Relaxed crystal structures

LiZn7Ni7AlO16 (R3m), relaxed in r2SCAN+U:
{"group": "R3m", "cell": {"a": 5.958, "c": 29.092}, "sites": [["Al", "3a", 0, 0, -0.0001], ["Zn", "9b", 0.4977, 0.5023, -0.0015], ["Zn", "3a", 0, 0, 0.501], ["Zn", "9b", 0.5017, 0.4983, 0.5012], ["Li", "3a", 0, 0, 0.2462], ["Ni", "9b", 0.5, 0.5, 0.25], ["Ni", "3a", 0, 0, 0.7494], ["Ni", "9b", 0.5003, 0.4997, 0.7503], ["O", "3a", 0, 0, 0.1243], ["O", "3a", 0, 0, 0.3753], ["O", "3a", 0, 0, 0.6249], ["O", "3a", 0, 0, 0.8758], ["O", "9b", 0.5024, 0.4976, 0.1231], ["O", "9b", 0.502, 0.498, 0.8755], ["O", "9b", 0.1519, 0.8481, 0.9621], ["O", "9b", 0.8438, 0.1562, 0.0397]]}

Li2Zn11Ni9Mn2O24 (P-3m1), relaxed in r2SCAN+U:
{"group": "P-3m1", "cell": {"a": 5.989, "c": 14.626}, "sites": [["Mn", "1a", 0, 0, 0], ["Zn", "3e", 0.5, 0, 0], ["Zn", "2d", "1/3", "2/3", 0.3309], ["Zn", "6i", 0.8314, 0.1686, 0.3307], ["Mn", "1b", 0, 0, 0.5], ["Ni", "3f", 0.5, 0, 0.5], ["Li", "2d", "1/3", "2/3", 0.8218], ["Ni", "6i", 0.8325, 0.1675, 0.8324], ["O", "2c", 0, 0, 0.2468], ["O", "6i", 0.4992, 0.5008, 0.2458], ["O", "2d", "1/3", "2/3", 0.5824], ["O", "6i", 0.8302, 0.1698, 0.5852], ["O", "2d", "1/3", "2/3", 0.0814], ["O", "6i", 0.8482, 0.1518, 0.0763]]}

Li2Zn11Ni9Al2O24 (P-3m1), relaxed in r2SCAN+U:
{"group": "P-3m1", "cell": {"a": 5.953, "c": 14.535}, "sites": [["Al", "1a", 0, 0, 0], ["Zn", "3e", 0.5, 0, 0], ["Zn", "2d", "1/3", "2/3", 0.331], ["Zn", "6i", 0.8307, 0.1693, 0.3288], ["Al", "1b", 0, 0, 0.5], ["Ni", "3f", 0.5, 0, 0.5], ["Li", "2d", "1/3", "2/3", 0.8331], ["Ni", "6i", 0.8333, 0.1667, 0.8344], ["O", "2c", 0, 0, 0.2489], ["O", "6i", 0.4968, 0.5032, 0.251], ["O", "2d", "1/3", "2/3", 0.5815], ["O", "6i", 0.8442, 0.1558, 0.5763], ["O", "2d", "1/3", "2/3", 0.0848], ["O", "6i", 0.8466, 0.1534, 0.0774]]}

Li3Zn14Ni13Si2O32 (C2/m), relaxed in r2SCAN+U:
{"group": "C2/m", "cell": {"a": 10.34, "b": 11.788, "c": 10.393, "beta": 110.51}, "sites": [["Ni", "2a", 0, 0, 0], ["Li", "2b", 0, 0.5, 0], ["Li", "2c", 0, 0, 0.5], ["Li", "2d", 0, 0.5, 0.5], ["Si", "4i", 0.2551, 0, 0.7479], ["Zn", "4i", 0.2487, 0, 0.2511], ["Ni", "4g", 0, 0.2542, 0], ["Ni", "4h", 0, 0.2499, 0.5], ["Ni", "8j", -0.0036, 0.1234, 0.2503], ["Ni", "8j", 0.4974, 0.124, 0.2503], ["Zn", "8j", 0.2485, 0.2493, 0.2507], ["Zn", "8j", 0.2469, 0.1226, 0.0016], ["Zn", "8j", 0.2492, 0.124, 0.496], ["O", "4i", 0.1508, 0, 0.85], ["O", "4i", 0.3604, 0, 0.6426], ["O", "4i", 0.1253, 0, 0.3694], ["O", "4i", 0.3683, 0, 0.129], ["O", "8j", 0.1226, 0.2514, 0.8792], ["O", "8j", 0.1176, 0.2484, 0.378], ["O", "8j", 0.1188, 0.1307, 0.1249], ["O", "8j", 0.3763, 0.1293, 0.376], ["O", "8j", 0.3656, 0.1115, 0.8576], ["O", "8j", 0.1426, 0.1113, 0.6387]]}

Zn11Ni9Al2O22(OH)2 (C2/m), relaxed in r2SCAN+U:
{"group": "C2/m", "cell": {"a": 10.293, "b": 5.997, "c": 14.542, "beta": 90.47}, "sites": [["Zn", "2a", 0, 0, 0], ["Zn", "4e", 0.25, 0.25, 0], ["Zn", "4i", 0.168, 0, 0.3393], ["Zn", "4i", 0.3291, 0, 0.6767], ["Zn", "8j", 0.0889, 0.2526, 0.6716], ["Ni", "2c", 0, 0, 0.5], ["Ni", "4f", 0.25, 0.25, 0.5], ["Ni", "4i", 0.3321, 0, 0.1641], ["Ni", "8j", 0.0863, 0.2567, 0.1616], ["Al", "2b", 0, 0.5, 0], ["Al", "2d", 0, 0.5, 0.5], ["O", "4i", 0.0174, 0, 0.7607], ["O", "4i", 0.1655, 0, 0.086], ["O", "4i", 0.1667, 0, 0.5824], ["O", "4i", 0.345, 0, 0.4282], ["O", "4i", 0.3471, 0, 0.9241], ["O", "4i", 0.4973, 0, 0.2503], ["O", "8j", 0.0754, 0.2616, 0.4221], ["O", "8j", 0.0749, 0.2752, 0.9232], ["O", "8j", 0.2399, 0.2312, 0.2573], ["H", "4i", 0.0908, 0, 0.8039]]}

Zn11Ni9Al2O22(OH)2 (C2/m), relaxed in HSE06:
{"group": "C2/m", "cell": {"a": 10.295, "b": 6.001, "c": 14.542, "beta": 90.55}, "sites": [["Zn", "2a", 0, 0, 0], ["Zn", "4e", 0.25, 0.25, 0], ["Zn", "4i", 0.1684, 0, 0.3392], ["Zn", "4i", 0.3291, 0, 0.6766], ["Zn", "8j", 0.0889, 0.2529, 0.6715], ["Ni", "2c", 0, 0, 0.5], ["Ni", "4f", 0.25, 0.25, 0.5], ["Ni", "4i", 0.3325, 0, 0.1639], ["Ni", "8j", 0.0865, 0.2572, 0.1613], ["Al", "2b", 0, 0.5, 0], ["Al", "2d", 0, 0.5, 0.5], ["O", "4i", 0.0169, 0, 0.7603], ["O", "4i", 0.1656, 0, 0.0865], ["O", "4i", 0.1668, 0, 0.5818], ["O", "4i", 0.3446, 0, 0.4284], ["O", "4i", 0.3475, 0, 0.924], ["O", "4i", 0.4973, 0, 0.2499], ["O", "8j", 0.0753, 0.2616, 0.4224], ["O", "8j", 0.0746, 0.2759, 0.9231], ["O", "8j", 0.2398, 0.231, 0.2572], ["H", "4i", 0.0898, 0, 0.8034]]}

Zn15Ni13Al2O30(OH)2 (Cm), relaxed in r2SCAN+U:
{"group": "Cm", "cell": {"a": 10.314, "b": 5.997, "c": 19.753, "beta": 100.44}, "sites": [["Al", "2a", 0.5001, 0, 0.0005], ["Al", "2a", 0.6244, 0, 0.3737], ["Zn", "2a", 0.0002, 0, -0.0004], ["Zn", "4b", 0.2498, 0.2501, -0.0004], ["Zn", "2a", 0.2516, 0, 0.2541], ["Zn", "2a", 0.7507, 0, 0.2417], ["Zn", "4b", 0.9918, 0.2531, 0.2456], ["Zn", "2a", 0.002, 0, 0.5008], ["Zn", "2a", 0.5005, 0, 0.5018], ["Zn", "4b", 0.2518, 0.2491, 0.5016], ["Zn", "2a", 0.7481, 0, 0.7481], ["Zn", "2a", 0.2488, 0, 0.7584], ["Zn", "4b", 0.0067, 0.2547, 0.7534], ["Ni", "2a", 0.3728, 0, 0.1227], ["Ni", "4b", 0.1266, 0.2567, 0.1209], ["Ni", "2a", 0.123, 0, 0.3746], ["Ni", "4b", 0.374, 0.2512, 0.3744], ["Ni", "2a", 0.3764, 0, 0.6268], ["Ni", "2a", 0.8791, 0, 0.6265], ["Ni", "4b", 0.6285, 0.251, 0.6266], ["Ni", "2a", 0.6267, 0, 0.8773], ["Ni", "4b", 0.8737, 0.2567, 0.8791], ["O", "2a", 0.1872, 0, 0.0651], ["O", "2a", 0.6719, 0, 0.0576], ["O", "4b", 0.9446, 0.275, 0.0585], ["O", "2a", 0.0419, 0, 0.1803], ["O", "2a", 0.5594, 0, 0.1884], ["O", "4b", 0.3033, 0.2313, 0.1934], ["O", "2a", 0.9371, 0, 0.3135], ["O", "2a", 0.4509, 0, 0.3206], ["O", "4b", 0.1804, 0.2621, 0.3174], ["O", "2a", 0.3119, 0, 0.436], ["O", "2a", 0.7988, 0, 0.4307], ["O", "4b", 0.0661, 0.2646, 0.4328], ["O", "2a", 0.188, 0, 0.5619], ["O", "2a", 0.6894, 0, 0.5623], ["O", "4b", 0.4393, 0.2537, 0.5603], ["O", "2a", 0.5609, 0, 0.6822], ["O", "2a", 0.0657, 0, 0.6862], ["O", "4b", 0.3182, 0.2534, 0.6863], ["O", "2a", 0.9584, 0, 0.8212], ["O", "2a", 0.4397, 0, 0.813], ["O", "4b", 0.695, 0.2337, 0.8095], ["O", "2a", 0.8133, 0, 0.9365], ["O", "2a", 0.3288, 0, 0.9442], ["O", "4b", 0.0558, 0.2752, 0.9435], ["H", "2a", 0.9595, 0, 0.1468], ["H", "2a", 0.0437, 0, 0.8523]]}

Zn15Ni13Mn2O30(OH)2 (Cm), relaxed in r2SCAN+U:
{"group": "Cm", "cell": {"a": 10.345, "b": 6.018, "c": 19.839, "beta": 100.34}, "sites": [["Mn", "2a", 0.5004, 0, -0.0008], ["Mn", "2a", 0.6265, 0, 0.3742], ["Zn", "2a", 0.0004, 0, -0.0008], ["Zn", "4b", 0.2504, 0.25, -0.0007], ["Zn", "2a", 0.2542, 0, 0.2516], ["Zn", "2a", 0.7522, 0, 0.2427], ["Zn", "4b", 0.9945, 0.2536, 0.2479], ["Zn", "2a", 0.0005, 0, 0.5011], ["Zn", "2a", 0.4998, 0, 0.501], ["Zn", "4b", 0.2507, 0.2488, 0.5011], ["Zn", "2a", 0.7457, 0, 0.7463], ["Zn", "2a", 0.2487, 0, 0.7554], ["Zn", "4b", 0.0053, 0.2546, 0.7506], ["Ni", "2a", 0.3726, 0, 0.1244], ["Ni", "4b", 0.1268, 0.2544, 0.1225], ["Ni", "2a", 0.1229, 0, 0.3742], ["Ni", "4b", 0.3738, 0.2507, 0.3747], ["Ni", "2a", 0.3754, 0, 0.6262], ["Ni", "2a", 0.8771, 0, 0.626], ["Ni", "4b", 0.6267, 0.251, 0.6256], ["Ni", "2a", 0.6282, 0, 0.8741], ["Ni", "4b", 0.8738, 0.2544, 0.876], ["O", "2a", 0.1861, 0, 0.0613], ["O", "2a", 0.6711, 0, 0.056], ["O", "4b", 0.9442, 0.2763, 0.0559], ["O", "2a", 0.0413, 0, 0.1759], ["O", "2a", 0.5603, 0, 0.1849], ["O", "4b", 0.3059, 0.2352, 0.1876], ["O", "2a", 0.935, 0, 0.3119], ["O", "2a", 0.4352, 0, 0.3141], ["O", "4b", 0.1833, 0.2413, 0.3093], ["O", "2a", 0.3115, 0, 0.4361], ["O", "2a", 0.8164, 0, 0.4377], ["O", "4b", 0.0612, 0.244, 0.4387], ["O", "2a", 0.1895, 0, 0.5654], ["O", "2a", 0.6886, 0, 0.5639], ["O", "4b", 0.4378, 0.2493, 0.5642], ["O", "2a", 0.5606, 0, 0.6842], ["O", "2a", 0.0645, 0, 0.6881], ["O", "4b", 0.3171, 0.253, 0.6886], ["O", "2a", 0.9586, 0, 0.8225], ["O", "2a", 0.4405, 0, 0.8141], ["O", "4b", 0.6952, 0.2341, 0.8104], ["O", "2a", 0.8145, 0, 0.9373], ["O", "2a", 0.3295, 0, 0.9426], ["O", "4b", 0.0566, 0.2762, 0.9426], ["H", "2a", 0.9525, 0, 0.1492], ["H", "2a", 0.0477, 0, 0.8489]]}

Zn15Ni13Co2O30(OH)2 (Cm), relaxed in r2SCAN+U:
{"group": "Cm", "cell": {"a": 10.316, "b": 6.008, "c": 19.793, "beta": 100.31}, "sites": [["Co", "2a", 0.5003, 0, 0], ["Co", "2a", 0.6259, 0, 0.3746], ["Zn", "2a", 0.0003, 0, 0], ["Zn", "4b", 0.2503, 0.25, 0], ["Zn", "2a", 0.255, 0, 0.253], ["Zn", "2a", 0.7524, 0, 0.2441], ["Zn", "4b", 0.9956, 0.2542, 0.2491], ["Zn", "2a", 0.0001, 0, 0.5005], ["Zn", "2a", 0.4999, 0, 0.5005], ["Zn", "4b", 0.2502, 0.2493, 0.5005], ["Zn", "2a", 0.7455, 0, 0.7469], ["Zn", "2a", 0.2483, 0, 0.7558], ["Zn", "4b", 0.0046, 0.2548, 0.751], ["Ni", "2a", 0.3726, 0, 0.1251], ["Ni", "4b", 0.1271, 0.2557, 0.1228], ["Ni", "2a", 0.1233, 0, 0.3745], ["Ni", "4b", 0.3739, 0.251, 0.3749], ["Ni", "2a", 0.3749, 0, 0.6259], ["Ni", "2a", 0.8768, 0, 0.626], ["Ni", "4b", 0.6263, 0.251, 0.6256], ["Ni", "2a", 0.628, 0, 0.8749], ["Ni", "4b", 0.8734, 0.2557, 0.8772], ["O", "2a", 0.1854, 0, 0.0621], ["O", "2a", 0.6718, 0, 0.0564], ["O", "4b", 0.9458, 0.28, 0.0561], ["O", "2a", 0.0422, 0, 0.1768], ["O", "2a", 0.5605, 0, 0.1856], ["O", "4b", 0.3063, 0.2346, 0.1887], ["O", "2a", 0.9358, 0, 0.312], ["O", "2a", 0.4389, 0, 0.3159], ["O", "4b", 0.184, 0.2449, 0.3112], ["O", "2a", 0.3117, 0, 0.4364], ["O", "2a", 0.8131, 0, 0.4363], ["O", "4b", 0.0619, 0.247, 0.4376], ["O", "2a", 0.1886, 0, 0.5651], ["O", "2a", 0.6883, 0, 0.564], ["O", "4b", 0.4377, 0.2504, 0.5637], ["O", "2a", 0.5602, 0, 0.6842], ["O", "2a", 0.0641, 0, 0.6884], ["O", "4b", 0.3165, 0.2528, 0.6886], ["O", "2a", 0.9581, 0, 0.8231], ["O", "2a", 0.4401, 0, 0.8147], ["O", "4b", 0.6944, 0.2343, 0.8112], ["O", "2a", 0.8152, 0, 0.938], ["O", "2a", 0.3288, 0, 0.9437], ["O", "4b", 0.0548, 0.28, 0.944], ["H", "2a", 0.9521, 0, 0.1513], ["H", "2a", 0.0483, 0, 0.8485]]}
